Relaxed structures: TiMo2GaC2

One point defect at a time was put into TiMo2GaC2: Ga-on-C antisite; Ga-on-Ti antisite. The perfect cell has 48 atoms. Its lattice was held, and the atoms relaxed.

TiMo2GaC2 (P63/mmc), relaxed in r2SCAN+SOC:
{"group": "P6_3/mmc", "cell": {"a": 2.996, "c": 18.567}, "sites": [["C", "4f", "1/3", "2/3", 0.5689], ["Ga", "2b", 0, 0, 0.25], ["Mo", "4f", "1/3", "2/3", 0.1346], ["Ti", "2a", 0, 0, 0]]}

A neutral Ga-on-C antisite in TiMo2GaC2 (P63/mmc), 48-atom cell, relaxed in r2SCAN:
{"group": "P3m1", "cell": {"a": 5.99, "c": 18.57}, "sites": [["C", "1a", 0, 0, 0.9329], ["C", "1c", "2/3", "1/3", 0.0694], ["C", "1c", "2/3", "1/3", 0.4248], ["C", "3d", 0.0005, 0.5002, 0.9324], ["C", "3d", 0.1667, 0.3335, 0.0694], ["C", "3d", 0.1676, 0.3352, 0.4283], ["C", "3d", 0.5007, 0.0014, 0.5686], ["Ga", "1a", 0, 0, 0.5726], ["Ga", "1b", "1/3", "2/3", 0.2478], ["Ga", "1b", "1/3", "2/3", 0.7583], ["Ga", "3d", 0.3317, 0.1659, 0.2488], ["Ga", "3d", 0.3405, 0.1702, 0.7516], ["Mo", "1a", 0, 0, 0.1346], ["Mo", "1a", 0, 0, 0.3629], ["Mo", "1c", "2/3", "1/3", 0.6323], ["Mo", "1c", "2/3", "1/3", 0.8679], ["Mo", "3d", 0.0059, 0.503, 0.3623], ["Mo", "3d", 0.1654, 0.3309, 0.8671], ["Mo", "3d", 0.1865, 0.373, 0.6429], ["Mo", "3d", 0.5004, 0.0008, 0.1347], ["Ti", "1b", "1/3", "2/3", 0.0007], ["Ti", "1b", "1/3", "2/3", 0.4998], ["Ti", "3d", 0.3334, 0.1667, 0.0009], ["Ti", "3d", 0.3496, 0.1748, 0.4917]]}

A neutral Ga-on-C antisite in TiMo2GaC2 (P63/mmc), 48-atom cell, relaxed in PBEsol:
{"group": "P3m1", "cell": {"a": 5.954, "c": 18.464}, "sites": [["C", "1a", 0, 0, 0.933], ["C", "1c", "2/3", "1/3", 0.0693], ["C", "1c", "2/3", "1/3", 0.4244], ["C", "3d", 0.0004, 0.5002, 0.9325], ["C", "3d", 0.1667, 0.3335, 0.0693], ["C", "3d", 0.1676, 0.3353, 0.4285], ["C", "3d", 0.5005, 0.001, 0.5687], ["Ga", "1a", 0, 0, 0.5715], ["Ga", "1b", "1/3", "2/3", 0.2478], ["Ga", "1b", "1/3", "2/3", 0.7582], ["Ga", "3d", 0.3316, 0.1658, 0.2487], ["Ga", "3d", 0.3392, 0.1696, 0.7517], ["Mo", "1a", 0, 0, 0.1343], ["Mo", "1a", 0, 0, 0.3633], ["Mo", "1c", "2/3", "1/3", 0.6323], ["Mo", "1c", "2/3", "1/3", 0.8681], ["Mo", "3d", 0.0058, 0.5029, 0.3625], ["Mo", "3d", 0.1656, 0.3312, 0.8675], ["Mo", "3d", 0.1858, 0.3716, 0.6428], ["Mo", "3d", 0.5003, 0.0006, 0.1345], ["Ti", "1b", "1/3", "2/3", 0.0008], ["Ti", "1b", "1/3", "2/3", 0.4997], ["Ti", "3d", 0.3334, 0.1667, 0.0009], ["Ti", "3d", 0.351, 0.1755, 0.4915]]}

A neutral Ga-on-C antisite in TiMo2GaC2 (P63/mmc), 48-atom cell, relaxed in r2SCAN+SOC:
{"group": "P3m1", "cell": {"a": 5.991, "c": 18.567}, "sites": [["C", "1a", 0, 0, 0.9329], ["C", "1c", "2/3", "1/3", 0.0694], ["C", "1c", "2/3", "1/3", 0.4248], ["C", "3d", 0.0005, 0.5002, 0.9324], ["C", "3d", 0.1667, 0.3335, 0.0694], ["C", "3d", 0.1676, 0.3352, 0.4283], ["C", "3d", 0.5007, 0.0014, 0.5686], ["Ga", "1a", 0, 0, 0.5726], ["Ga", "1b", "1/3", "2/3", 0.2478], ["Ga", "1b", "1/3", "2/3", 0.7583], ["Ga", "3d", 0.3317, 0.1659, 0.2487], ["Ga", "3d", 0.3404, 0.1702, 0.7517], ["Mo", "1a", 0, 0, 0.1346], ["Mo", "1a", 0, 0, 0.3629], ["Mo", "1c", "2/3", "1/3", 0.6323], ["Mo", "1c", "2/3", "1/3", 0.8679], ["Mo", "3d", 0.0059, 0.5029, 0.3623], ["Mo", "3d", 0.1655, 0.3309, 0.8671], ["Mo", "3d", 0.1864, 0.3729, 0.6429], ["Mo", "3d", 0.5004, 0.0007, 0.1347], ["Ti", "1b", "1/3", "2/3", 0.0007], ["Ti", "1b", "1/3", "2/3", 0.4998], ["Ti", "3d", 0.3334, 0.1667, 0.0009], ["Ti", "3d", 0.3496, 0.1748, 0.4916]]}

A neutral Ga-on-Ti antisite in TiMo2GaC2 (P63/mmc), 48-atom cell, relaxed in r2SCAN:
{"group": "P-3m1", "cell": {"a": 5.99, "c": 18.57}, "sites": [["C", "2d", "1/3", "2/3", 0.0692], ["C", "2d", "1/3", "2/3", 0.4312], ["C", "6i", 0.1658, 0.3317, 0.9298], ["C", "6i", 0.1666, 0.3333, 0.5687], ["Ga", "1a", 0, 0, 0], ["Ga", "2c", 0, 0, 0.2508], ["Ga", "6i", 0.0001, 0.5, 0.7492], ["Mo", "2d", "1/3", "2/3", 0.6343], ["Mo", "2d", "1/3", "2/3", 0.8635], ["Mo", "6i", 0.1666, 0.3333, 0.3657], ["Mo", "6i", 0.1677, 0.3355, 0.136], ["Ti", "1b", 0, 0, 0.5], ["Ti", "3e", 0, 0.5, 0], ["Ti", "3f", 0, 0.5, 0.5]]}

A neutral Ga-on-Ti antisite in TiMo2GaC2 (P63/mmc), 48-atom cell, relaxed in PBEsol:
{"group": "P-3m1", "cell": {"a": 5.954, "c": 18.464}, "sites": [["C", "2d", "1/3", "2/3", 0.0692], ["C", "2d", "1/3", "2/3", 0.4313], ["C", "6i", 0.1659, 0.3318, 0.9298], ["C", "6i", 0.1666, 0.3333, 0.5686], ["Ga", "1a", 0, 0, 0], ["Ga", "2c", 0, 0, 0.2508], ["Ga", "6i", 0.0002, 0.5001, 0.7491], ["Mo", "2d", "1/3", "2/3", 0.634], ["Mo", "2d", "1/3", "2/3", 0.8638], ["Mo", "6i", 0.1667, 0.3333, 0.366], ["Mo", "6i", 0.1678, 0.3356, 0.1359], ["Ti", "1b", 0, 0, 0.5], ["Ti", "3e", 0, 0.5, 0], ["Ti", "3f", 0, 0.5, 0.5]]}

A neutral Ga-on-Ti antisite in TiMo2GaC2 (P63/mmc), 48-atom cell, relaxed in r2SCAN+SOC:
{"group": "P-3m1", "cell": {"a": 5.991, "c": 18.567}, "sites": [["C", "2d", "1/3", "2/3", 0.0692], ["C", "2d", "1/3", "2/3", 0.4312], ["C", "6i", 0.1658, 0.3317, 0.9298], ["C", "6i", 0.1666, 0.3333, 0.5687], ["Ga", "1a", 0, 0, 0], ["Ga", "2c", 0, 0, 0.2508], ["Ga", "6i", 0.0001, 0.5, 0.7492], ["Mo", "2d", "1/3", "2/3", 0.6343], ["Mo", "2d", "1/3", "2/3", 0.8635], ["Mo", "6i", 0.1666, 0.3333, 0.3657], ["Mo", "6i", 0.1678, 0.3355, 0.136], ["Ti", "1b", 0, 0, 0.5], ["Ti", "3e", 0, 0.5, 0], ["Ti", "3f", 0, 0.5, 0.5]]}
